Relaxed structures: amorphous Al59Mg34Ta7 oxide

A learned potential made each cell by melting and quenching, and DFT then relaxed it at 0 K.

A cell of the glass, with its volume free (Al25Mg14O59Ta3), relaxed in r2SCAN+rVV10:
101
Lattice="10.4448 0 0 0 10.4448 0 0 0 10.4448" pbc="T T T"
O 10.196 0.613 0.102
O 1.014 3.101 0.082
Al 4.681 7.419 0.176
O 0.862 7.81 0.238
Al 2.118 9.002 0.22
O 8.325 9.316 0.158
O 3.791 4.443 0.337
O 6.114 3.443 0.452
O 10.355 5.526 0.806
Mg 6.549 10.186 0.835
Al 1.064 1.437 1.024
O 8.797 3.396 0.986
Al 2.33 3.823 1.058
O 3.374 8.088 1.093
O 5.435 6.35 1.335
O 4.909 0.822 1.49
Al 9.301 10.249 1.455
O 1.957 10.254 1.462
Al 5.415 4.554 1.582
Mg 1.396 6.593 1.732
O 2.563 2.243 1.759
Mg 8.947 5.18 2.138
Mg 4.012 9.538 2.316
O 7.842 0.469 2.408
O 2.194 4.955 2.362
O 8.345 7.184 2.411
O 10.43 1.412 2.504
Al 6.581 7.044 2.547
O 6.085 8.85 2.461
Al 4.047 1.882 2.642
O 6.929 5.049 2.661
O 9.992 9.248 2.749
Mg 8.581 2.405 2.77
O 4.53 3.647 2.916
Mg 1.102 10.293 3.312
O 0.664 6.956 3.456
O 9.72 3.976 3.593
Al 6.996 9.87 3.619
Al 3.092 4.446 3.791
Ta 9.46 7.777 3.915
O 3.669 0.771 3.992
Mg 0.549 2.535 4.039
O 3.639 8.605 4.04
O 7.283 2.991 4.23
O 6.065 6.787 4.277
O 2.322 3.079 4.503
Ta 7.063 4.765 4.634
O 3.258 5.917 4.742
O 8.678 6.051 4.707
O 8.018 8.915 4.72
Al 4.425 7.183 4.78
O 1.076 0.795 5.003
O 6.01 10.352 5.019
Mg 1.536 6.838 5.187
Al 4.316 9.81 5.214
Al 9.758 4.527 5.3
Al 2.753 1.577 5.449
O 0.003 8.182 5.618
O 5.621 4.69 5.801
O 9.981 2.765 5.919
O 0.693 5.272 6.011
Mg 6.809 8.011 6.148
O 4.773 8.154 6.245
O 4.025 2.49 6.351
O 8.278 4.454 6.42
Mg 7.236 0.435 6.521
O 3.312 10.432 6.487
Al 0.265 1.15 6.586
Al 5.495 3.254 6.781
O 6.87 2.253 6.967
Al 8.555 2.778 7.119
O 1.751 1.925 7.222
Al 0.375 8.45 7.317
O 9.073 1.046 7.355
O 1.769 7.242 7.355
Al 1.26 5.524 7.617
O 0.814 10.115 7.58
O 7.077 6.849 7.707
O 7.392 9.411 7.745
Mg 3.584 8.003 7.835
Al 3.139 2.83 7.878
Al 2.486 0.29 8.061
O 2.56 4.512 8.203
Mg 8.329 5.431 8.158
O 4.924 3.653 8.41
O 9.633 7.979 8.536
O 10.389 5.379 8.785
O 8.644 3.474 8.903
Mg 8.829 0.275 9.149
O 3.394 1.528 9.066
Al 4.023 4.952 9.134
O 4.219 6.652 9.116
Ta 7.534 8.09 9.122
O 2.837 9.326 9.101
O 7.089 1.205 9.922
O 8.245 6.457 9.974
Al 10.045 6.827 9.963
Mg 5.022 1.906 10.119
O 5.89 8.562 10.053
Al 10.025 4.077 10.199
Al 7.598 2.838 10.269

A cell of the glass, with its volume free (Al25Mg15O60Ta3), relaxed in r2SCAN+rVV10:
103
Lattice="10.4195 0 0 0 10.4195 0 0 0 10.4195" pbc="T T T"
O 7.628 2.768 0.011
O 3.586 7.759 0.007
Al 1.217 0.293 0.054
Mg 4.616 4.527 0.111
O 6.373 8.324 0.165
Al 9.239 9.012 0.229
Al 7.178 1.171 0.529
O 2.882 0.286 0.582
Mg 8.679 4.119 0.913
O 1.579 6.793 0.873
O 4.181 2.761 1.007
Ta 1.031 5.104 1.291
O 0.302 0.334 1.532
O 7.626 5.775 1.472
Mg 3.53 7.212 1.829
O 4.852 5.608 1.888
O 9.257 8.675 1.932
Mg 6.029 9.083 2.119
O 6.861 0.634 2.157
O 9.994 3.218 2.178
O 10.161 5.805 2.402
O 2.318 4.389 2.474
Mg 3.015 0.134 2.575
Al 0.385 1.734 2.598
Al 3.499 2.909 2.655
O 4.115 8.915 2.824
O 2.087 1.871 2.892
O 6.552 3.512 2.958
Ta 6.363 5.406 2.95
Mg 8.728 7.163 3.043
Al 10.283 9.526 3.113
O 6.656 7.529 3.257
Al 6.307 1.773 3.388
O 4.552 1.503 3.456
O 2.77 6.731 3.549
Mg 9.767 4.375 3.744
O 1.633 9.473 3.677
O 9.872 0.754 3.77
O 3.882 3.833 4.234
Al 2.566 5.15 4.231
O 8.212 5.476 4.162
Al 2.988 8.335 4.194
O 9.624 8.408 4.53
O 5.741 5.78 4.8
O 7.225 1.596 4.921
O 0.912 5.07 4.945
Al 6.164 7.871 4.991
Al 9.007 1.483 5.092
Mg 3.639 1.9 5.22
O 9.643 3.077 5.246
O 6.952 9.486 5.16
O 4.431 8.149 5.475
Mg 0.216 7.028 5.624
Al 4.842 4.535 5.681
Mg 1.039 10.047 5.671
O 1.973 1.299 5.83
O 1.956 7.978 5.794
Al 7.788 5.614 5.885
O 3.313 5.499 5.964
O 7.44 7.306 6.161
Al 8.47 8.907 6.173
O 9.403 0.289 6.33
Al 6.599 0.435 6.253
Al 0.133 4.135 6.267
O 4.875 0.771 6.434
Al 3.356 7.163 6.494
O 9.443 5.485 6.682
O 4.198 3.294 6.751
O 6.712 4.491 6.781
O 9.826 8.209 7.167
O 6.828 1.836 7.62
O 1.196 3.661 7.611
O 7.438 9.808 7.619
Mg 3.807 9.997 7.568
Mg 1.864 1.487 7.705
O 1.871 9.825 7.69
Al 5.021 2.11 7.753
Mg 2.997 4.595 7.863
O 3.645 6.717 8.149
Mg 8.702 0.853 8.159
O 9.081 2.855 8.174
Al 0.751 8.615 8.226
Mg 9.517 6.472 8.433
O 5.149 8.919 8.368
Ta 7.267 3.67 8.528
O 3.638 1.412 8.64
O 1.067 6.92 8.578
Al 0.175 3.197 9.007
O 5.437 3.387 9.03
Al 6.559 9.593 9.225
O 8.122 5.183 9.285
Al 4.89 7.501 9.344
O 0.802 1.629 9.391
O 5.756 6.011 9.671
Al 2.431 6.665 9.656
O 8.7 7.576 9.812
O 0.327 9.348 9.776
O 2.74 4.899 9.873
O 5.722 0.612 10.086
O 8.188 10.392 10.053
O 10.406 4.389 10.246
Al 7.283 6.636 10.322
Al 4.108 1.349 10.356

A cell of the glass, with its volume free (Al25Mg14O59Ta3), relaxed in r2SCAN+rVV10:
101
Lattice="10.5932 0 0 0 10.5932 0 0 0 10.5932" pbc="T T T"
Ta 7.691 3.142 0.062
Al 2.5 7.046 0.05
O 1.73 0.141 0.313
O 8.507 1.44 0.296
Mg 2.436 2.029 0.434
O 4.481 10.098 0.394
O 9.17 4.019 0.909
Mg 4.913 6.756 1.088
O 8.743 7.064 1.149
Al 0.372 3.909 1.236
O 6.575 3.789 1.321
Al 10.467 7.011 1.364
O 3.005 7.453 1.672
O 3.902 1.73 1.813
Al 1.208 10.104 1.836
Mg 7.807 5.442 1.865
Mg 7.639 9.905 1.906
O 0.436 8.519 2.05
O 1.769 3.201 2.116
O 0.306 5.458 2.124
Ta 4.685 10.513 2.225
O 6.432 0.833 2.299
O 5.906 8.938 2.383
O 6.107 6.257 2.518
O 2.789 9.806 2.646
O 0.439 0.547 3.004
Ta 3.388 2.976 3.188
O 3.76 4.793 3.342
Al 2.536 8.019 3.347
Al 5.78 7.63 3.522
O 8.646 9.912 3.626
O 8.435 2.189 3.671
Mg 5.814 4.734 3.695
Al 6.649 1.697 3.813
Al 9.572 0.817 3.929
O 7.889 4.897 3.903
Al 0.39 5.652 3.894
O 5.352 2.882 3.988
O 9.73 6.897 3.993
Mg 10.27 8.748 3.965
O 4.471 0.301 4.134
O 1.9 6.436 4.137
O 4.148 7.606 4.112
Mg 2.265 0.153 4.432
O 2.458 2.182 4.574
Al 8.783 3.574 4.719
O 10.483 4.148 4.729
O 1.497 8.915 4.665
Al 3.518 5.968 4.84
Al 8.252 6.415 4.773
O 7.013 7.662 4.76
O 6.717 0.843 5.337
Mg 7.334 9.568 5.32
O 5.218 5.522 5.4
O 10.065 0.873 5.594
Mg 1.315 3.193 5.733
Al 4.836 0.303 5.909
O 2.709 4.633 5.988
O 3.028 0.06 6.269
O 8.072 3.259 6.273
Mg 4.72 3.922 6.444
O 8.705 6.127 6.422
Mg 5.269 7.5 6.39
O 5.62 9.415 6.401
O 3.344 7.116 6.516
O 8.858 8.995 6.509
Mg 1.914 8.611 6.618
Mg 7.19 1.71 7.027
Al 9.782 10.459 7.011
O 5.038 1.928 7.074
Al 2.29 5.918 7.172
Al 8.292 7.56 7.34
O 0.907 6.969 7.431
O 1.357 2.366 7.541
Mg 8.626 4.544 7.52
Al 2.053 0.717 7.562
O 0.794 10.087 7.626
O 6.652 7.074 7.75
O 8.541 0.589 8.067
O 4.987 4.831 8.227
O 10.253 4.732 8.468
O 2.246 4.846 8.577
Al 0.97 3.612 8.725
O 3.332 0.544 8.807
Al 4.73 1.677 8.841
Al 10.588 6.458 8.815
Al 6.301 5.782 8.879
O 9.026 7.338 8.961
O 7.475 4.379 9.132
O 6.443 1.586 9.382
Al 3.753 4.507 9.41
O 2.782 8.289 9.481
Al 7.814 0.399 9.649
O 3.853 2.845 9.819
Al 3.036 9.885 10.025
Al 7.906 7.711 10.343
O 0.932 3.129 10.361
O 0.742 6.67 10.423
O 6.45 6.705 10.371
O 7.735 9.453 10.508
O 3.713 5.754 10.558

A cell of the glass, with its volume free (Al25Mg14O59Ta3), relaxed in r2SCAN+rVV10:
101
Lattice="10.3904 0 0 0 10.3904 0 0 0 10.3904" pbc="T T T"
O 4.88 6.509 0.002
O 4.423 1.462 0.182
Al 8.595 1.656 0.157
O 5.295 9.473 0.191
Mg 3.101 5.528 0.324
O 8.1 9.207 0.406
O 5.149 3.778 0.623
O 9.707 6.284 0.593
O 2.361 9.819 0.567
Al 8.837 4.774 0.698
O 1.583 3.869 0.838
Al 5.915 5.355 0.81
Mg 0.452 9.923 0.782
O 6.948 1.515 0.857
Al 3.923 10.362 0.98
O 9.862 1.122 1.281
Mg 8.658 7.704 1.518
Al 5.296 2.182 1.622
Mg 0.949 6.977 1.625
Mg 6.731 9.994 1.695
O 10.198 8.598 2.157
O 3.32 5.549 2.254
O 8.602 4.289 2.366
O 4.942 0.366 2.45
O 3.453 2.531 2.468
O 6.453 5.785 2.451
Ta 2.056 4.011 2.686
O 7.376 8.39 2.748
O 2.138 8.162 2.813
Al 10.042 1.45 2.986
O 0.849 5.488 2.992
O 5.863 2.994 3.163
Al 7.059 4.275 3.198
Al 3.315 7.032 3.256
O 4.721 8.039 3.362
O 0.583 2.934 3.576
Al 0.797 8.983 3.551
O 0.795 0.339 3.782
O 8.51 1.456 3.767
Al 4.328 2.652 4.047
Mg 9.812 4.69 4.034
Ta 6.428 7.513 4.081
Mg 4.458 9.921 4.278
O 3.12 3.897 4.452
O 7.76 4.072 4.827
O 2.905 6.476 4.836
O 5.488 5.907 4.873
O 6.208 9.135 5.146
O 4.477 1.36 5.23
Al 8.163 2.338 5.184
O 0.576 8.236 5.171
Mg 0.992 1.802 5.331
O 7.762 6.746 5.282
Al 3.981 5.108 5.388
O 0.106 5.581 5.823
O 3.255 9.236 5.797
O 5.259 3.815 5.957
Al 1.594 6.537 5.984
Al 6.725 5.117 6.083
O 7.009 1.453 6.2
O 9.598 2.487 6.19
Mg 9.36 7.369 6.219
Al 1.559 9.169 6.407
Al 6.915 10.065 6.438
Al 5.368 2.171 6.576
O 0.809 0.32 6.696
O 2.088 2.624 6.758
O 2.989 5.42 6.922
O 8.478 9.476 7.026
Mg 9.778 4.232 7.098
Al 4.071 9.38 7.346
O 7.963 4.768 7.372
O 1.444 7.66 7.416
Mg 9.485 0.984 7.512
O 5.857 5.941 7.552
O 5.645 10.061 7.657
Al 2.365 3.964 7.884
Al 1.821 1.274 8.002
Al 4.241 6.072 8.151
O 9.054 7.044 8.214
O 2.783 10.179 8.211
O 5.235 2.32 8.297
O 4.097 7.876 8.378
Al 7.456 6.061 8.5
O 0.759 4.497 8.555
O 0.316 1.581 8.95
O 8.173 0.642 9.049
O 3.671 4.644 9.043
O 6.934 7.789 9.001
Ta 8.589 8.945 9.011
O 2.504 2.577 9.166
Mg 0.35 6.505 9.151
Mg 6.011 0.793 9.379
Mg 2.145 8.626 9.354
O 0.032 8.982 9.432
Al 4.233 2.958 9.614
Al 5.355 8.026 9.682
Al 0.733 3.095 9.818
O 7.373 5.325 10.186
O 9.324 3.3 10.258
O 1.889 6.909 10.259

A cell of the glass, with its volume free (Al25Mg15O60Ta3), relaxed in r2SCAN+rVV10:
103
Lattice="10.5318 0 0 0 10.5318 0 0 0 10.5318" pbc="T T T"
O 0.422 5.089 0.14
O 8.14 5.284 0.082
Al 9.613 6.226 0.062
O 4.052 8.491 0.094
Ta 5.942 8.293 0.175
Mg 4.283 3.022 0.258
O 0.21 1.438 0.434
O 1.427 8.696 0.35
Mg 6.336 0.952 0.63
Mg 10.18 3.356 0.672
Al 3.972 5.714 0.871
Al 1.848 1.419 1.044
O 5.604 6.394 0.987
O 7.625 8.191 1.017
Al 2.808 8.56 1.431
Mg 9.477 0.301 1.542
Al 7.03 5.436 1.459
O 2.782 6.771 1.477
O 2.732 10.528 1.54
O 9.93 6.962 1.629
O 4.8 1.776 1.767
O 6.771 3.772 1.843
Mg 1.065 6.061 1.772
O 5.699 9.775 1.818
O 3.915 4.272 1.904
O 7.74 1.052 2.008
Al 8.573 7.664 2.358
O 1.747 2.54 2.455
O 9.577 3.104 2.633
Al 7.878 2.661 2.719
Ta 4.305 0.21 2.773
O 7.592 6.312 2.963
Al 2.611 3.958 3.052
O 3.616 8.797 3.075
O 0.036 0.593 3.201
O 8.9 9.103 3.224
Mg 5.367 3.568 3.259
O 1.418 5.124 3.38
Mg 7.126 10.019 3.452
Al 0.331 2.281 3.556
O 1.045 8.411 3.969
Al 10.327 9.644 4.058
O 5.507 0.602 4.182
O 2.916 0.419 4.319
O 7.046 2.796 4.256
O 5.383 5.352 4.305
Al 2.553 9.216 4.406
O 3.584 3.506 4.498
Al 6.621 6.575 4.471
O 6.478 8.336 4.575
Mg 1.042 6.3 4.91
O 7.877 0.348 5.162
O 0.892 2.575 5.245
Al 4.079 4.98 5.398
Al 6.459 1.352 5.469
O 2.941 6.294 5.498
Mg 2.859 1.981 5.568
O 10.183 5.005 5.597
O 10.349 9.936 5.808
Mg 7.43 3.905 5.922
O 7.327 5.932 5.993
O 2.553 8.912 6.165
Al 6.311 8.887 6.262
O 5.947 2.684 6.437
Al 8.765 10.29 6.509
O 0.305 7.272 6.624
Ta 0.039 3.589 6.75
Mg 9.04 6.514 6.682
Al 3.414 7.466 6.702
O 8.885 2.89 6.759
O 5.118 7.709 6.842
Al 0.858 8.906 6.785
O 7.982 8.685 6.945
O 5.831 10.528 6.866
O 4.439 4.902 7.18
O 3.469 2.478 7.436
O 1.537 4.586 7.749
Mg 6.12 6.181 7.72
Al 5.219 3.251 7.892
O 8.78 0.425 8.07
O 9.43 5.085 8.139
O 0.704 1.887 8.182
Al 3.074 5.166 8.344
Mg 0.593 6.227 8.344
O 2.725 6.967 8.284
O 6.635 4.36 8.367
O 0.941 9.412 8.423
Al 5.177 0.427 8.491
O 3.448 0.082 8.641
Al 2.451 1.622 8.609
Mg 7.991 9.275 8.92
Al 8.212 4.185 9.087
O 6.579 7.542 9.134
Al 9.821 1.27 9.242
Mg 2.709 8.901 9.245
O 5.407 2.056 9.301
O 9.834 7.442 9.364
O 6.238 10.078 9.703
O 8.89 2.733 9.787
O 3.884 4.827 9.854
Al 0.08 8.927 9.876
O 2.641 2.206 10.255
O 9.346 10.044 10.275

A cell of the glass, with its volume free (Al25Mg14O59Ta3), relaxed in r2SCAN+rVV10:
101
Lattice="10.3656 0 0 0 10.3656 0 0 0 10.3656" pbc="T T T"
O 3.807 0.395 0.373
O 2.769 8.177 0.377
Mg 2.663 2.05 0.516
O 0.942 0.888 0.62
O 8.154 3.197 0.949
Al 9.683 2.101 0.951
Al 7.545 5.099 1.028
Al 2.886 5.316 1.034
O 1.197 6.133 1.042
O 6.924 6.919 0.97
O 6.008 1.175 1.429
Al 7.331 10.358 1.416
O 2.777 3.702 1.61
O 8.861 0.705 1.698
O 6 4.47 1.771
O 4.949 8.719 2.049
Al 3.374 7.971 2.094
O 3.815 6.23 2.192
Mg 4.313 0.242 2.285
Al 1.389 0.352 2.268
O 8.825 5.532 2.259
O 0.184 2.637 2.417
Mg 6.763 2.757 2.403
Al 6.329 7.742 2.434
Al 0.121 6.001 2.515
O 2.422 9.347 2.638
O 2.654 1.516 2.775
O 7.31 9.215 2.843
Al 1.756 3.242 3.02
Al 5.131 5.211 3.151
O 1.311 5.032 3.4
Mg 9.2 9 3.388
Mg 9.454 1.508 3.636
O 6.244 6.508 3.615
O 10.312 7.409 3.638
O 0.272 10.309 3.576
O 7.525 1.551 3.994
Mg 7.881 5.389 4.031
O 5.01 0.64 4.1
O 6.628 3.878 4.156
O 3.063 7.535 4.259
Mg 1.456 8.846 4.349
O 3.886 4.777 4.401
Al 2.475 5.861 4.46
Mg 3.175 1.206 4.706
O 1.696 2.806 4.81
Ta 6.623 10.23 4.815
O 9.104 3.803 4.87
O 8.449 9.491 5.159
O 5.692 8.741 5.41
Al 4.026 8.323 5.549
Ta 7.43 2.868 5.597
Al 0.163 3.079 5.65
Mg 9.9 6.988 5.709
O 2.873 9.764 5.734
O 9.601 1.534 5.792
O 8.048 6.124 5.826
O 1.394 6.146 5.872
Mg 3.957 3.688 5.991
O 0.428 8.804 6.152
Al 9.644 10.171 6.316
O 6.844 0.901 6.437
O 5.777 3.234 6.405
O 3.564 1.776 6.629
O 3.721 7.397 6.963
Al 2.618 0.429 7.233
O 0.52 3.85 7.211
Mg 1.897 8.032 7.223
O 8.061 3.711 7.436
Al 1.479 5.336 7.418
O 3.193 4.703 7.461
Mg 5.309 1.779 7.604
Ta 7.695 5.694 7.64
O 9.634 6.581 7.706
O 1.043 1.089 7.75
O 5.842 5.74 7.795
O 9.084 9.787 7.984
Al 4.298 6.449 8.35
Mg 7.196 10.348 8.418
Al 0.642 2.632 8.472
O 2.444 9.524 8.478
O 5.101 0.046 8.643
O 1.719 6.614 8.596
O 7.561 7.553 8.596
Al 9.235 8.076 8.552
Al 3.438 3.905 9.014
O 6.868 1.807 9.155
Mg 0.581 10.227 9.325
O 4.446 2.598 9.4
Al 7.995 3.157 9.377
O 4.881 7.851 9.359
O 9.624 2.36 9.491
O 1.886 3.261 9.471
O 7.864 4.959 9.596
Al 3.828 9.313 9.621
O 3.75 5.412 9.847
Al 6.51 7.883 9.947
O 10.355 8.399 9.858
Al 5.345 1.232 10.082
Al 1.358 7.349 10.134
O 7.105 9.507 10.288
